Relaxed structures from a DFT study of these cases:
- a Ge dangling bond (backed by three Ge) with added Cl near the interface of Al2O3 on Ge(001)
- a Ge dangling bond (backed by three Ge) near the interface of Al2O3 on Ge(001)

They can include metastable forms and reference structures, such as a clean host or a free molecule. Learned potentials proposed many of the starting structures, and made any amorphous part.

A periodic cell (Al52ClGe96H3O90), relaxed in r2SCAN:
242
Lattice="11.3521 0 0 0 11.3521 0 0.9681 0.4424 29.8057" pbc="T T T"
O 8.535 8.753 0.09
Ge 5.024 10.574 0.443
Ge 2.093 1.947 0.504
Ge 4.421 4.228 0.471
Ge 7.497 1.426 0.678
Ge 7.468 7.461 0.842
Ge 10.628 5.03 0.936
Ge 1.151 6.622 0.877
Ge 9.886 9.724 0.871
Ge 3.37 0.334 1.912
Ge 0.294 3.005 1.863
Ge 6.003 2.951 1.916
Ge 3.133 5.755 1.96
Ge 5.85 8.818 2.001
Ge 0.252 8.53 2.107
Ge 8.779 0.074 2.194
Ge 8.823 5.931 2.256
Ge 1.764 10.166 3.248
Ge 10.28 1.573 3.39
Ge 1.744 4.332 3.432
Ge 7.322 4.42 3.423
Ge 4.486 7.278 3.355
Ge 4.647 1.63 3.507
Ge 7.338 10.034 3.561
Ge 10.207 7.322 3.699
Ge 0.365 0.173 4.798
Ge 8.806 2.991 4.804
Ge 5.927 5.879 4.819
Ge 3.088 8.707 4.776
Ge 5.982 0.164 4.924
Ge 3.149 2.979 4.896
Ge 0.324 5.776 4.881
Ge 8.766 8.713 5.029
Ge 1.739 1.553 6.299
Ge 7.419 1.586 6.295
Ge 10.224 4.386 6.264
Ge 4.542 4.451 6.272
Ge 7.349 7.225 6.328
Ge 1.706 7.268 6.254
Ge 4.524 10.076 6.255
Ge 10.258 10.158 6.291
Ge 3.144 0.125 7.702
Ge 8.841 0.192 7.725
Ge 0.285 2.979 7.685
Ge 5.971 3.015 7.677
Ge 8.812 5.803 7.689
Ge 3.127 5.858 7.687
Ge 0.277 8.67 7.681
Ge 5.937 8.677 7.697
Ge 4.564 1.566 9.108
Ge 10.244 1.595 9.144
Ge 1.703 4.418 9.101
Ge 7.407 4.395 9.106
Ge 10.21 7.24 9.12
Ge 4.536 7.263 9.11
Ge 1.705 10.073 9.09
Ge 7.387 10.093 9.104
Ge 6.007 0.179 10.547
Ge 3.092 2.952 10.514
Ge 8.802 2.985 10.547
Ge 5.989 5.841 10.468
Ge 11.647 5.83 10.547
Ge 3.097 8.659 10.505
Ge 8.783 8.661 10.536
Ge 11.674 11.506 10.504
Ge 4.562 4.406 11.819
Ge 4.51 10.093 11.874
Ge 10.229 10.126 11.885
Ge 1.687 1.533 12.006
Ge 7.437 1.574 12.019
Ge 10.249 4.364 11.956
Ge 7.348 7.225 11.958
Ge 1.699 7.284 11.975
Ge 5.932 3.052 13.306
Ge 3.174 5.786 13.252
Ge 8.823 5.792 13.327
Ge 5.865 8.679 13.303
Ge 11.621 8.776 13.35
Ge 3.14 11.442 13.393
Ge 8.949 11.521 13.417
Ge 11.551 2.873 13.456
Ge 1.804 4.316 14.633
Ge 7.354 10.093 14.601
Ge 4.654 1.497 14.722
Ge 10.194 7.313 14.682
Ge 7.451 4.328 14.771
Ge 4.472 7.214 14.752
Ge 1.642 10.158 14.915
Ge 10.126 1.63 15.149
Ge 11.762 5.88 15.823
Ge 6.451 0.495 15.978
Ge 6.259 6.059 15.979
Ge 8.557 8.576 16.023
Ge 3.11 2.792 16.093
Ge 2.769 8.358 16.15
Ge 7.932 2.475 16.365
Ge 0.567 0.436 16.561
O 7.471 7.231 16.664
O 1.491 7.054 16.821
H 11.035 5.188 16.989
O 1.768 1.907 17.076
O 6.373 3.13 17.366
O 9.101 9.5 17.373
H 5.944 11.532 17.374
O 3.574 9.124 17.464
O 3.584 3.545 17.635
O 5.775 5.842 17.708
O 8.702 2.318 18.046
O 11.711 10.987 18.075
O 6.472 9.139 18.179
Al 5.246 4.216 18.386
Al 6.597 7.337 18.537
Al 1.836 3.136 18.56
Al 0.989 6.741 18.584
Al 4.781 9.163 18.679
O 1.686 5.074 18.798
Al 7.044 2.398 18.967
O 11.405 3.043 18.972
Al 8.348 9.356 18.979
O 5.771 1.263 19.209
O 1.269 8.309 19.186
O 10.747 6.19 19.324
O 8.137 7.561 19.38
Al 11.696 9.763 19.372
Al 9.862 2.2 19.526
O 5.057 7.664 19.567
O 6.607 3.94 19.721
O 4.364 4.762 19.818
O 10.06 9.147 19.826
O 4.452 10.379 19.916
Al 11.189 4.56 20.029
O 7.696 10.634 20.036
O 2.492 2.992 20.209
Al 6.015 11.279 20.211
O 8.102 1.865 20.329
Al 2.706 4.907 20.325
Al 9.781 7.418 20.322
O 10.255 0.672 20.54
O 9.76 3.717 20.675
O 1.355 10.677 20.682
Al 5.62 4.407 21.128
O 2.952 6.555 21.076
Al 3.092 10.455 21.078
O 1.055 4.947 21.274
Al 4.524 7.476 21.257
Al 8.535 11.636 21.338
Al 11.611 0.416 21.637
Al 8.394 3.096 21.594
O 5.649 6.104 21.693
O 11.162 7.363 21.714
O 8.769 6.951 21.808
Al 2.724 2.365 21.854
Al 1.392 6.596 21.919
O 3.447 0.63 22.006
O 4.568 3.275 22.05
O 3.508 8.968 21.992
O 6.261 11.504 21.984
O 6.239 8.49 22.107
O 0.965 1.869 22.299
O 7.255 4.187 22.337
Al 7.068 6.956 22.282
O 8.79 1.64 22.555
O 8.496 10.308 22.67
Al 10.031 7.078 23.048
Al 4.904 0.579 23.056
Al 6.757 9.843 23.112
O 11.261 10.86 23.138
O 2.572 3.225 23.475
O 1.716 6.686 23.582
Al 3.849 9.04 23.747
Al 4.291 3.439 23.8
O 5.104 10.354 23.859
Al 0.894 2.665 24.022
O 7.391 6.417 23.952
Al 9.754 10.22 23.97
Al 7.106 4.559 24.098
O 10.384 5.751 24.209
O 9.986 8.422 24.182
O 4.825 1.81 24.304
Al 8.856 1.801 24.263
O 10.293 2.858 24.367
O 4.436 7.575 24.38
O 5.299 4.751 24.519
Al 1.043 10.88 24.537
O 7.373 2.731 24.578
O 2.579 9.978 24.63
Al 12.131 5.894 24.715
O 7.13 9.094 24.84
O 1.312 1.202 25.032
O 9.017 11.544 24.989
O 0.882 4.205 25.16
Al 9.934 4.351 25.342
Al 4.894 6.319 25.438
Al 7.641 7.442 25.377
O 11.215 10.041 25.566
O 8.16 4.684 25.663
Al 10.713 8.227 25.945
Al 5.164 1.449 26.046
O 12.008 6.942 26.137
O 6.562 11.704 26.173
Al 7.3 3.217 26.337
Al 6.409 9.948 26.277
O 3.723 0.533 26.434
O 9.038 7.61 26.427
Al 3.237 10.097 26.356
O 6.333 6.864 26.473
O 2.782 3.049 26.621
Al 2.131 1.397 26.728
O 3.767 5.847 26.719
Al 8.38 11.654 26.729
O 5.64 2.967 26.814
Al 0.92 3.78 26.938
O 8.476 2.11 26.956
O 10.453 3.921 26.962
O 2.745 8.458 26.965
O 4.87 9.561 26.971
O 1.701 10.933 27.22
Al 2.115 6.782 27.291
O 7.907 9.947 27.326
Al 11.268 10.556 27.419
O 11.968 2.111 27.504
Al 3.484 4.297 27.584
O 10.703 8.905 27.646
O 9.984 11.718 27.553
Al 10.149 2.229 27.75
O 1.791 5.016 27.864
Al 8.978 8.654 27.954
Al 6.376 6.816 28.282
Al 3.854 8.58 28.434
O 6.28 5.171 28.873
Cl 10.504 5.892 28.921
O 7.933 7.523 28.926
H 5.536 10.516 28.904
O 2.661 1.327 28.988
O 2.49 7.311 28.993
Al 2.14 11.021 28.989
O 5.189 7.722 29.086
O 11.771 10.796 29.299
O 9.653 2.559 29.432
O 3.983 3.756 29.357
O 3.283 9.886 29.465
O 7.313 0.755 29.681

A periodic cell (Al52ClGe96H3O90), relaxed in HSE06:
242
Lattice="11.3521 0 0 0 11.3521 0 0.9681 0.4424 29.8057" pbc="T T T"
O 8.546 8.754 0.094
Ge 2.085 1.955 0.515
Ge 4.406 4.239 0.477
Ge 5.012 10.57 0.469
Ge 7.482 1.432 0.674
Ge 7.48 7.471 0.835
Ge 1.15 6.639 0.878
Ge 9.885 9.732 0.863
Ge 10.632 5.041 0.959
Ge 3.36 0.34 1.926
Ge 0.302 3.02 1.886
Ge 5.995 2.962 1.918
Ge 3.128 5.768 1.968
Ge 5.862 8.821 2.013
Ge 0.251 8.546 2.111
Ge 8.781 0.088 2.187
Ge 8.82 5.945 2.266
Ge 1.762 10.176 3.258
Ge 10.281 1.583 3.396
Ge 1.746 4.348 3.445
Ge 7.317 4.428 3.426
Ge 4.49 7.287 3.363
Ge 4.645 1.642 3.514
Ge 7.345 10.048 3.566
Ge 10.207 7.336 3.705
Ge 0.364 0.182 4.806
Ge 8.805 3.001 4.806
Ge 5.927 5.886 4.827
Ge 3.09 8.717 4.781
Ge 5.984 0.175 4.928
Ge 3.151 2.991 4.906
Ge 0.324 5.789 4.887
Ge 8.768 8.728 5.037
Ge 1.74 1.564 6.305
Ge 7.421 1.596 6.301
Ge 10.224 4.395 6.268
Ge 4.545 4.46 6.282
Ge 7.351 7.235 6.333
Ge 1.709 7.278 6.261
Ge 4.527 10.086 6.259
Ge 10.262 10.168 6.301
Ge 3.147 0.135 7.707
Ge 8.841 0.201 7.732
Ge 0.285 2.99 7.69
Ge 5.973 3.023 7.685
Ge 8.814 5.813 7.694
Ge 3.128 5.867 7.694
Ge 0.279 8.678 7.689
Ge 5.938 8.687 7.703
Ge 4.566 1.574 9.116
Ge 1.704 4.426 9.108
Ge 7.409 4.404 9.112
Ge 10.212 7.248 9.127
Ge 4.537 7.272 9.117
Ge 1.708 10.082 9.096
Ge 7.389 10.101 9.111
Ge 10.244 1.605 9.15
Ge 11.678 0.165 10.507
Ge 3.092 2.959 10.521
Ge 5.99 5.851 10.474
Ge 3.097 8.667 10.513
Ge 8.784 8.667 10.544
Ge 6.01 0.187 10.555
Ge 8.802 2.994 10.555
Ge 11.648 5.838 10.555
Ge 4.565 4.414 11.824
Ge 4.513 10.099 11.88
Ge 10.233 10.134 11.888
Ge 1.69 1.54 12.013
Ge 7.439 1.581 12.029
Ge 10.253 4.369 11.964
Ge 7.351 7.231 11.967
Ge 1.698 7.292 11.985
Ge 5.934 3.061 13.313
Ge 3.174 5.79 13.258
Ge 8.827 5.796 13.336
Ge 5.866 8.682 13.309
Ge 11.623 8.787 13.359
Ge 3.143 11.449 13.397
Ge 8.955 11.528 13.421
Ge 11.549 2.875 13.463
Ge 1.8 4.322 14.64
Ge 7.357 10.103 14.6
Ge 4.651 1.51 14.724
Ge 10.19 7.326 14.689
Ge 7.452 4.335 14.781
Ge 4.473 7.215 14.758
Ge 1.652 10.163 14.921
Ge 10.129 1.63 15.157
Ge 11.768 5.9 15.829
Ge 6.454 0.509 15.971
Ge 6.26 6.065 15.994
Ge 8.548 8.584 16.032
Ge 3.102 2.796 16.103
Ge 2.777 8.36 16.16
Ge 7.932 2.485 16.371
Ge 0.576 0.438 16.562
O 7.461 7.247 16.664
O 1.506 7.063 16.818
H 11.043 5.222 17.008
O 1.766 1.909 17.077
O 6.373 3.137 17.372
O 9.093 9.501 17.38
H 5.951 11.526 17.364
O 3.589 9.117 17.468
O 3.579 3.543 17.64
O 5.788 5.843 17.718
O 8.703 2.331 18.043
O 11.714 10.981 18.067
O 6.476 9.143 18.198
Al 5.251 4.216 18.395
Al 6.601 7.344 18.547
Al 1.837 3.142 18.567
Al 0.985 6.74 18.582
Al 4.785 9.164 18.688
O 1.687 5.077 18.795
Al 7.044 2.392 18.964
O 11.406 3.049 18.973
Al 8.355 9.354 18.986
O 5.792 1.238 19.194
O 1.258 8.308 19.177
O 10.746 6.188 19.323
O 8.143 7.562 19.382
Al 11.696 9.764 19.367
Al 9.861 2.208 19.529
O 5.061 7.666 19.572
O 6.595 3.923 19.73
O 4.363 4.766 19.821
O 10.065 9.145 19.826
O 4.457 10.378 19.923
Al 11.19 4.562 20.026
O 7.71 10.632 20.045
O 2.492 2.999 20.214
Al 6.028 11.268 20.212
O 8.111 1.864 20.322
Al 2.704 4.911 20.322
Al 9.785 7.418 20.324
O 10.265 0.681 20.543
O 9.757 3.719 20.669
O 1.362 10.674 20.681
Al 5.615 4.409 21.131
O 2.948 6.558 21.075
Al 3.098 10.454 21.081
O 1.056 4.948 21.265
Al 4.522 7.476 21.258
Al 8.548 11.64 21.336
Al 11.623 0.416 21.637
Al 8.388 3.098 21.585
O 5.648 6.107 21.693
O 11.157 7.354 21.71
O 8.768 6.957 21.811
Al 2.73 2.368 21.857
Al 1.387 6.592 21.915
O 3.452 0.631 22.003
O 3.513 8.968 21.997
O 6.26 11.494 21.984
O 4.564 3.279 22.052
O 6.239 8.487 22.112
O 0.977 1.865 22.302
O 7.254 4.195 22.327
Al 7.067 6.955 22.283
O 8.789 1.646 22.547
O 8.499 10.312 22.667
Al 10.031 7.077 23.047
Al 4.905 0.573 23.052
Al 6.76 9.844 23.105
O 11.274 10.86 23.137
O 2.578 3.221 23.478
O 1.7 6.681 23.575
Al 4.295 3.433 23.8
Al 3.857 9.038 23.752
O 5.109 10.352 23.858
Al 0.899 2.662 24.021
O 7.386 6.415 23.951
Al 9.762 10.22 23.956
Al 7.103 4.56 24.088
O 10.381 5.753 24.209
O 9.993 8.425 24.174
O 4.826 1.803 24.299
Al 8.862 1.803 24.255
O 10.3 2.856 24.355
O 4.427 7.571 24.39
O 7.375 2.731 24.548
O 5.296 4.747 24.52
Al 1.049 10.881 24.542
O 2.587 9.985 24.631
Al 12.123 5.897 24.715
O 7.127 9.09 24.833
O 1.315 1.204 25.031
O 9.028 11.541 24.969
O 0.878 4.207 25.154
Al 9.933 4.343 25.328
Al 4.889 6.316 25.443
Al 7.631 7.441 25.373
O 8.16 4.673 25.644
O 11.22 10.038 25.563
Al 10.706 8.229 25.935
Al 5.171 1.442 26.04
O 12.008 6.953 26.13
O 6.569 11.699 26.153
Al 7.307 3.201 26.303
Al 6.405 9.948 26.264
O 3.719 0.546 26.441
O 9.03 7.612 26.414
Al 3.237 10.109 26.357
O 6.329 6.863 26.475
O 2.77 3.061 26.643
Al 2.124 1.407 26.725
O 3.759 5.852 26.726
Al 8.388 11.644 26.699
O 5.665 2.945 26.801
O 8.494 2.099 26.901
Al 0.908 3.786 26.931
O 10.446 3.924 26.95
O 2.741 8.471 26.97
O 4.867 9.572 26.96
O 1.696 10.944 27.214
Al 2.109 6.799 27.289
O 7.904 9.947 27.311
Al 11.264 10.553 27.412
O 11.957 2.117 27.493
O 9.981 11.713 27.541
Al 3.445 4.321 27.604
O 10.689 8.905 27.634
Al 10.141 2.225 27.732
O 1.766 5.035 27.857
Al 8.968 8.654 27.936
Al 6.369 6.827 28.285
Al 3.849 8.591 28.432
O 6.263 5.193 28.892
O 7.933 7.532 28.927
H 5.528 10.503 28.932
O 2.628 1.338 29.012
Cl 10.482 5.841 28.956
O 2.491 7.314 28.994
Al 2.132 11.029 28.981
O 5.187 7.741 29.079
O 11.767 10.785 29.287
O 9.614 2.55 29.402
O 3.964 3.768 29.371
O 3.275 9.898 29.455
O 7.283 0.763 29.72
